Relaxed structures from a DFT study of these cases:
- the reaction Zn* + CH3COOH(g) → Zn(CH3COO)* + H* (on O) at a top Zn atom (originally bonded to 3 O) on bare wurtzite ZnO(10-10)
- a top Zn atom (originally bonded to 3 O) carrying 1 CH3COO (the surface has 1 H on its O atoms) on bare wurtzite ZnO(10-10)

They can include metastable forms and reference structures, such as a clean host or a free molecule. Learned potentials proposed many of the starting structures, and made any amorphous part.

A slab (C2H4O66Zn64), relaxed in r2SCAN+rVV10 with the first 64 atoms held:
136
Lattice="12.232 0 0 -5.4269 10.9622 0 0 0 30" pbc="T T F"
O 2.527 0.332 6
O 8.643 0.332 6
O 4.228 3.072 6
O 10.344 3.072 6
O -0.187 5.813 6
O 5.929 5.813 6
O 1.514 8.554 6
O 7.63 8.554 6
Zn 0.992 1.289 6.344
Zn 7.108 1.289 6.344
Zn 2.693 4.03 6.344
Zn 8.809 4.03 6.344
Zn -1.722 6.77 6.344
Zn 4.394 6.77 6.344
Zn -0.02 9.511 6.344
Zn 6.096 9.511 6.344
Zn 3.892 1.382 6.815
Zn 10.008 1.382 6.815
Zn -0.522 4.123 6.815
Zn 5.593 4.123 6.815
Zn 1.179 6.863 6.815
Zn 7.295 6.863 6.815
Zn -3.236 9.604 6.815
Zn 2.88 9.604 6.815
O 5.562 0.35 6.964
O 11.678 0.35 6.964
O 1.147 3.091 6.964
O 7.263 3.091 6.964
O 2.848 5.832 6.964
O 8.964 5.832 6.964
O -1.566 8.572 6.964
O 4.55 8.572 6.964
O 3.349 1.715 8.765
O 9.465 1.715 8.765
O -1.066 4.455 8.765
O 5.05 4.455 8.765
O 0.635 7.196 8.765
O 6.751 7.196 8.765
O -3.779 9.936 8.765
O 2.336 9.936 8.765
Zn 6.102 0.01 8.878
Zn 12.218 0.01 8.878
Zn 1.687 2.75 8.878
Zn 7.803 2.75 8.878
Zn 3.389 5.491 8.878
Zn 9.505 5.491 8.878
Zn -1.026 8.231 8.878
Zn 5.09 8.231 8.878
Zn 3.021 0.02 9.675
Zn 9.136 0.02 9.675
Zn 4.722 2.76 9.675
Zn 10.838 2.76 9.675
Zn 0.307 5.501 9.675
Zn 6.423 5.501 9.675
Zn 2.008 8.242 9.675
Zn 8.124 8.242 9.675
O 0.285 1.722 9.758
O 6.401 1.722 9.758
O 1.986 4.463 9.758
O 8.102 4.463 9.758
O -2.428 7.203 9.758
O 3.688 7.203 9.758
O -0.727 9.944 9.758
O 5.389 9.944 9.758
O 2.488 0.35 11.546
O 7.598 8.564 11.547
O 8.591 0.349 11.559
Zn 0.811 1.385 11.642
Zn 6.922 1.404 11.635
O 4.198 3.074 11.576
O 10.299 3.098 11.554
Zn 2.523 4.124 11.639
O -0.219 5.829 11.561
O 5.928 5.843 11.58
Zn -1.91 6.856 11.63
Zn 4.244 6.87 11.64
O 1.493 8.57 11.56
Zn -0.176 9.613 11.611
Zn 5.93 9.604 11.64
Zn 8.618 4.142 11.651
Zn 9.998 1.385 12.43
Zn -0.529 4.114 12.443
Zn 5.594 4.129 12.446
Zn 1.192 6.85 12.426
Zn 2.908 9.591 12.429
O 5.536 0.344 12.543
O 11.654 0.35 12.536
Zn 3.847 1.367 12.484
O 2.856 5.826 12.546
Zn 7.317 6.899 12.521
O -1.552 8.575 12.505
Zn -3.242 9.599 12.453
O 1.144 3.085 12.552
O 7.251 3.081 12.568
O 8.965 5.826 12.566
O 4.559 8.561 12.568
O 9.449 1.729 14.342
O 0.626 7.225 14.342
O -3.762 9.908 14.289
O 2.305 9.935 14.345
Zn 6.125 0.08 14.399
O 3.359 1.671 14.404
O -1.082 4.454 14.353
O 5.067 4.454 14.37
O 6.821 7.234 14.426
Zn -1.113 8.161 14.368
Zn 1.69 2.749 14.496
Zn 7.785 2.767 14.522
Zn 3.393 5.482 14.493
Zn 9.474 5.52 14.529
Zn 5.137 8.227 14.529
Zn 6.801 10.923 14.466
Zn -1.207 2.636 14.946
Zn 0.461 5.407 14.948
Zn 2.219 8.113 14.917
Zn 3.864 10.887 14.941
Zn 4.881 2.661 14.993
Zn 6.6 5.435 14.995
Zn 2.898 0.018 15.308
O 0.326 1.67 15.287
O 8.121 4.444 15.343
O 2.002 4.454 15.296
O -2.389 7.197 15.333
O 3.741 7.173 15.31
O -0.737 9.942 15.286
O 5.391 9.946 15.304
O 6.419 1.689 15.351
Zn -3.974 8.247 15.372
H -0.562 9.795 16.223
O -4.36 9.032 17.131
O -2.939 10.783 17.185
C -3.845 10.037 17.682
H 0.539 0.391 18.958
C -4.333 10.417 19.05
H 7.252 9.649 19.463
H -3.486 10.609 19.707

A slab (C2H4O66Zn64), relaxed in r2SCAN+rVV10 with the first 64 atoms held:
136
Lattice="12.232 0 0 -5.4269 10.9622 0 0 0 30" pbc="T T F"
O 2.527 0.332 6
O 8.643 0.332 6
O 4.228 3.072 6
O 10.344 3.072 6
O -0.187 5.813 6
O 5.929 5.813 6
O 1.514 8.554 6
O 7.63 8.554 6
Zn 0.992 1.289 6.344
Zn 7.108 1.289 6.344
Zn 2.693 4.03 6.344
Zn 8.809 4.03 6.344
Zn -1.722 6.77 6.344
Zn 4.394 6.77 6.344
Zn -0.02 9.511 6.344
Zn 6.096 9.511 6.344
Zn 3.892 1.382 6.815
Zn 10.008 1.382 6.815
Zn -0.522 4.123 6.815
Zn 5.593 4.123 6.815
Zn 1.179 6.863 6.815
Zn 7.295 6.863 6.815
Zn -3.236 9.604 6.815
Zn 2.88 9.604 6.815
O 5.562 0.35 6.964
O 11.678 0.35 6.964
O 1.147 3.091 6.964
O 7.263 3.091 6.964
O 2.848 5.832 6.964
O 8.964 5.832 6.964
O -1.566 8.572 6.964
O 4.55 8.572 6.964
O 3.349 1.715 8.765
O 9.465 1.715 8.765
O -1.066 4.455 8.765
O 5.05 4.455 8.765
O 0.635 7.196 8.765
O 6.751 7.196 8.765
O -3.779 9.936 8.765
O 2.336 9.936 8.765
Zn 6.102 0.01 8.878
Zn 12.218 0.01 8.878
Zn 1.687 2.75 8.878
Zn 7.803 2.75 8.878
Zn 3.389 5.491 8.878
Zn 9.505 5.491 8.878
Zn -1.026 8.231 8.878
Zn 5.09 8.231 8.878
Zn 3.021 0.02 9.675
Zn 9.136 0.02 9.675
Zn 4.722 2.76 9.675
Zn 10.838 2.76 9.675
Zn 0.307 5.501 9.675
Zn 6.423 5.501 9.675
Zn 2.008 8.242 9.675
Zn 8.124 8.242 9.675
O 0.285 1.722 9.758
O 6.401 1.722 9.758
O 1.986 4.463 9.758
O 8.102 4.463 9.758
O -2.428 7.203 9.758
O 3.688 7.203 9.758
O -0.727 9.944 9.758
O 5.389 9.944 9.758
O 7.595 8.569 11.55
O 2.487 0.326 11.581
O 8.608 0.368 11.554
Zn 6.925 1.413 11.64
O 4.216 3.109 11.583
O 10.319 3.073 11.555
Zn 2.521 4.117 11.632
Zn 8.635 4.114 11.633
O -0.216 5.819 11.557
O 5.903 5.831 11.551
Zn -1.896 6.874 11.635
Zn 4.247 6.863 11.617
O 1.469 8.577 11.559
Zn -0.216 9.629 11.639
Zn 5.939 9.615 11.63
Zn 0.812 1.375 11.655
Zn 3.878 1.388 12.447
Zn 10.018 1.374 12.45
Zn -0.526 4.11 12.442
Zn 1.168 6.861 12.417
Zn 2.864 9.625 12.408
O 5.554 0.359 12.541
Zn 5.621 4.159 12.508
O 2.847 5.843 12.542
O 8.987 5.801 12.515
Zn 7.334 6.839 12.46
O -1.573 8.571 12.532
O 4.514 8.576 12.527
Zn -3.27 9.57 12.516
O 11.675 0.326 12.597
O 1.151 3.081 12.568
O 7.258 3.091 12.555
O 9.44 1.749 14.348
O -1.104 4.443 14.339
O 0.638 7.172 14.343
O 6.778 7.206 14.277
O 2.356 9.965 14.341
O 3.363 1.709 14.382
O 5.077 4.506 14.415
Zn 3.355 5.38 14.396
Zn 5.214 8.295 14.352
O -3.769 9.869 14.434
Zn 6.091 0.055 14.475
Zn 1.681 2.732 14.525
Zn 7.772 2.823 14.513
Zn 9.429 5.502 14.478
Zn -1.079 8.227 14.467
Zn 6.815 10.922 14.566
Zn 2.049 8.229 14.942
Zn -1.224 2.648 14.965
Zn 4.908 2.689 14.981
Zn 0.416 5.377 14.972
Zn -2.222 10.843 14.977
Zn 3.891 10.928 14.964
O 0.303 1.686 15.335
O 6.438 1.715 15.325
O 1.987 4.461 15.328
O 8.071 4.493 15.326
O -2.371 7.155 15.285
O 3.669 7.217 15.264
Zn 8.223 8.088 15.334
O -0.651 9.904 15.284
Zn 6.527 5.555 15.356
O 5.368 9.903 15.355
H 4.062 7.037 16.14
O 5.723 6.543 16.908
O 7.356 8.081 17.109
C 6.277 7.555 17.464
H 5.073 9.094 18.231
C 5.546 8.186 18.615
H 4.79 7.522 19.026
H 6.254 8.492 19.382

A slab (C2H4O66Zn64), relaxed in r2SCAN+rVV10 with the first 64 atoms held:
136
Lattice="12.232 0 0 -5.4269 10.9622 0 0 0 30" pbc="T T F"
O 2.527 0.332 6
O 8.643 0.332 6
O 4.228 3.072 6
O 10.344 3.072 6
O -0.187 5.813 6
O 5.929 5.813 6
O 1.514 8.554 6
O 7.63 8.554 6
Zn 0.992 1.289 6.344
Zn 7.108 1.289 6.344
Zn 2.693 4.03 6.344
Zn 8.809 4.03 6.344
Zn -1.722 6.77 6.344
Zn 4.394 6.77 6.344
Zn -0.02 9.511 6.344
Zn 6.096 9.511 6.344
Zn 3.892 1.382 6.815
Zn 10.008 1.382 6.815
Zn -0.522 4.123 6.815
Zn 5.593 4.123 6.815
Zn 1.179 6.863 6.815
Zn 7.295 6.863 6.815
Zn -3.236 9.604 6.815
Zn 2.88 9.604 6.815
O 5.562 0.35 6.964
O 11.678 0.35 6.964
O 1.147 3.091 6.964
O 7.263 3.091 6.964
O 2.848 5.832 6.964
O 8.964 5.832 6.964
O -1.566 8.572 6.964
O 4.55 8.572 6.964
O 3.349 1.715 8.765
O 9.465 1.715 8.765
O -1.066 4.455 8.765
O 5.05 4.455 8.765
O 0.635 7.196 8.765
O 6.751 7.196 8.765
O -3.779 9.936 8.765
O 2.336 9.936 8.765
Zn 6.102 0.01 8.878
Zn 12.218 0.01 8.878
Zn 1.687 2.75 8.878
Zn 7.803 2.75 8.878
Zn 3.389 5.491 8.878
Zn 9.505 5.491 8.878
Zn -1.026 8.231 8.878
Zn 5.09 8.231 8.878
Zn 3.021 0.02 9.675
Zn 9.136 0.02 9.675
Zn 4.722 2.76 9.675
Zn 10.838 2.76 9.675
Zn 0.307 5.501 9.675
Zn 6.423 5.501 9.675
Zn 2.008 8.242 9.675
Zn 8.124 8.242 9.675
O 0.285 1.722 9.758
O 6.401 1.722 9.758
O 1.986 4.463 9.758
O 8.102 4.463 9.758
O -2.428 7.203 9.758
O 3.688 7.203 9.758
O -0.727 9.944 9.758
O 5.389 9.944 9.758
O 7.595 8.569 11.55
O 2.487 0.325 11.581
O 8.608 0.368 11.554
Zn 6.925 1.413 11.64
O 4.215 3.109 11.583
O 10.319 3.074 11.555
Zn 2.521 4.116 11.631
Zn 8.635 4.115 11.633
O -0.217 5.819 11.556
O 5.903 5.831 11.551
Zn -1.897 6.874 11.635
Zn 4.247 6.863 11.617
O 1.469 8.577 11.56
Zn -0.216 9.628 11.639
Zn 5.938 9.615 11.63
Zn 0.812 1.374 11.655
Zn 3.877 1.387 12.446
Zn 10.018 1.374 12.45
Zn -0.526 4.11 12.442
Zn 1.167 6.86 12.417
Zn 2.865 9.625 12.407
O 5.553 0.359 12.541
Zn 5.622 4.158 12.507
O 2.847 5.843 12.543
O 8.987 5.801 12.516
Zn 7.333 6.839 12.461
O -1.573 8.57 12.533
O 4.514 8.575 12.528
Zn -3.271 9.57 12.517
O 11.675 0.326 12.596
O 1.151 3.081 12.568
O 7.259 3.09 12.554
O 9.44 1.75 14.347
O -1.103 4.445 14.339
O 0.636 7.17 14.343
O 6.775 7.204 14.277
O 2.356 9.967 14.338
O 3.362 1.705 14.382
O 5.078 4.506 14.415
Zn 3.357 5.382 14.395
Zn 5.213 8.296 14.355
O -3.77 9.87 14.435
Zn 6.09 0.057 14.474
Zn 1.682 2.73 14.525
Zn 7.771 2.823 14.512
Zn 9.43 5.503 14.478
Zn -1.082 8.224 14.467
Zn 6.815 10.924 14.566
Zn 2.044 8.232 14.937
Zn -1.225 2.65 14.966
Zn 4.905 2.689 14.98
Zn 0.421 5.374 14.973
Zn -2.22 10.839 14.977
Zn 3.891 10.93 14.964
O 0.302 1.688 15.335
O 6.436 1.716 15.324
O 1.991 4.459 15.329
O 8.073 4.492 15.326
O -2.378 7.157 15.286
O 3.666 7.219 15.265
Zn 8.216 8.09 15.337
O -0.648 9.9 15.283
Zn 6.528 5.552 15.355
O 5.368 9.904 15.355
H 4.048 7.037 16.144
O 5.733 6.528 16.917
O 7.346 8.088 17.11
C 6.283 7.539 17.478
H 5.145 9.087 18.337
C 5.571 8.134 18.66
H 4.782 7.482 19.027
H 6.286 8.354 19.451

A slab (C2H4O66Zn64), relaxed in r2SCAN+rVV10 with the first 64 atoms held:
136
Lattice="12.232 0 0 -5.4269 10.9622 0 0 0 30" pbc="T T F"
O 2.527 0.332 6
O 8.643 0.332 6
O 4.228 3.072 6
O 10.344 3.072 6
O -0.187 5.813 6
O 5.929 5.813 6
O 1.514 8.554 6
O 7.63 8.554 6
Zn 0.992 1.289 6.344
Zn 7.108 1.289 6.344
Zn 2.693 4.03 6.344
Zn 8.809 4.03 6.344
Zn -1.722 6.77 6.344
Zn 4.394 6.77 6.344
Zn -0.02 9.511 6.344
Zn 6.096 9.511 6.344
Zn 3.892 1.382 6.815
Zn 10.008 1.382 6.815
Zn -0.522 4.123 6.815
Zn 5.593 4.123 6.815
Zn 1.179 6.863 6.815
Zn 7.295 6.863 6.815
Zn -3.236 9.604 6.815
Zn 2.88 9.604 6.815
O 5.562 0.35 6.964
O 11.678 0.35 6.964
O 1.147 3.091 6.964
O 7.263 3.091 6.964
O 2.848 5.832 6.964
O 8.964 5.832 6.964
O -1.566 8.572 6.964
O 4.55 8.572 6.964
O 3.349 1.715 8.765
O 9.465 1.715 8.765
O -1.066 4.455 8.765
O 5.05 4.455 8.765
O 0.635 7.196 8.765
O 6.751 7.196 8.765
O -3.779 9.936 8.765
O 2.336 9.936 8.765
Zn 6.102 0.01 8.878
Zn 12.218 0.01 8.878
Zn 1.687 2.75 8.878
Zn 7.803 2.75 8.878
Zn 3.389 5.491 8.878
Zn 9.505 5.491 8.878
Zn -1.026 8.231 8.878
Zn 5.09 8.231 8.878
Zn 3.021 0.02 9.675
Zn 9.136 0.02 9.675
Zn 4.722 2.76 9.675
Zn 10.838 2.76 9.675
Zn 0.307 5.501 9.675
Zn 6.423 5.501 9.675
Zn 2.008 8.242 9.675
Zn 8.124 8.242 9.675
O 0.285 1.722 9.758
O 6.401 1.722 9.758
O 1.986 4.463 9.758
O 8.102 4.463 9.758
O -2.428 7.203 9.758
O 3.688 7.203 9.758
O -0.727 9.944 9.758
O 5.389 9.944 9.758
O 5.911 5.849 11.543
O 2.476 0.303 11.575
O 8.604 0.354 11.557
Zn 0.808 1.365 11.639
Zn 6.935 1.389 11.614
O 4.209 3.104 11.587
O 10.307 3.078 11.561
Zn 2.518 4.144 11.643
Zn 8.638 4.136 11.625
O -0.211 5.835 11.558
Zn -1.895 6.885 11.65
Zn 4.241 6.884 11.64
O 1.472 8.583 11.559
O 7.604 8.556 11.551
Zn -0.214 9.609 11.63
Zn 5.938 9.592 11.643
Zn 3.846 1.379 12.409
Zn 10.027 1.361 12.43
Zn -0.529 4.126 12.438
Zn 1.189 6.863 12.44
Zn 2.895 9.591 12.418
O 5.538 0.377 12.537
O 1.141 3.076 12.53
O 7.228 3.083 12.524
Zn 5.597 4.192 12.479
O 8.991 5.801 12.539
Zn 7.326 6.849 12.497
Zn -3.272 9.549 12.527
O 11.675 0.328 12.572
O 2.861 5.836 12.553
O -1.56 8.58 12.569
O 4.543 8.577 12.558
O 9.413 1.723 14.338
O 0.632 7.202 14.35
O 6.782 7.173 14.313
O 2.305 9.984 14.33
O 3.333 1.649 14.365
Zn 7.84 2.887 14.369
O -1.057 4.464 14.35
O 5.149 4.523 14.411
O -3.797 9.858 14.428
Zn 0.6 10.897 14.38
Zn 1.639 2.723 14.469
Zn 3.438 5.543 14.505
Zn 9.473 5.526 14.508
Zn -1.064 8.224 14.524
Zn 5.154 8.195 14.506
Zn 6.801 10.928 14.539
Zn 4.687 2.805 14.899
Zn 0.519 5.382 14.941
Zn 2.168 8.167 14.942
Zn 3.898 10.865 14.907
Zn -1.257 2.663 14.952
Zn -2.278 10.799 15.013
O 2.073 4.415 15.249
O 0.276 1.698 15.303
O 6.339 1.759 15.292
O 8.146 4.433 15.346
O -2.407 7.192 15.312
O 3.7 7.238 15.311
O 5.391 9.914 15.324
Zn 6.601 5.538 15.402
Zn 8.169 8.103 15.393
O -0.679 9.936 15.37
H 6.527 1.661 16.233
O 7.297 8.161 17.138
O 6.117 6.237 17.153
C 6.468 7.351 17.64
H 5.177 8.619 18.724
C 5.829 7.77 18.936
H 5.247 6.962 19.368
H 6.594 8.114 19.631
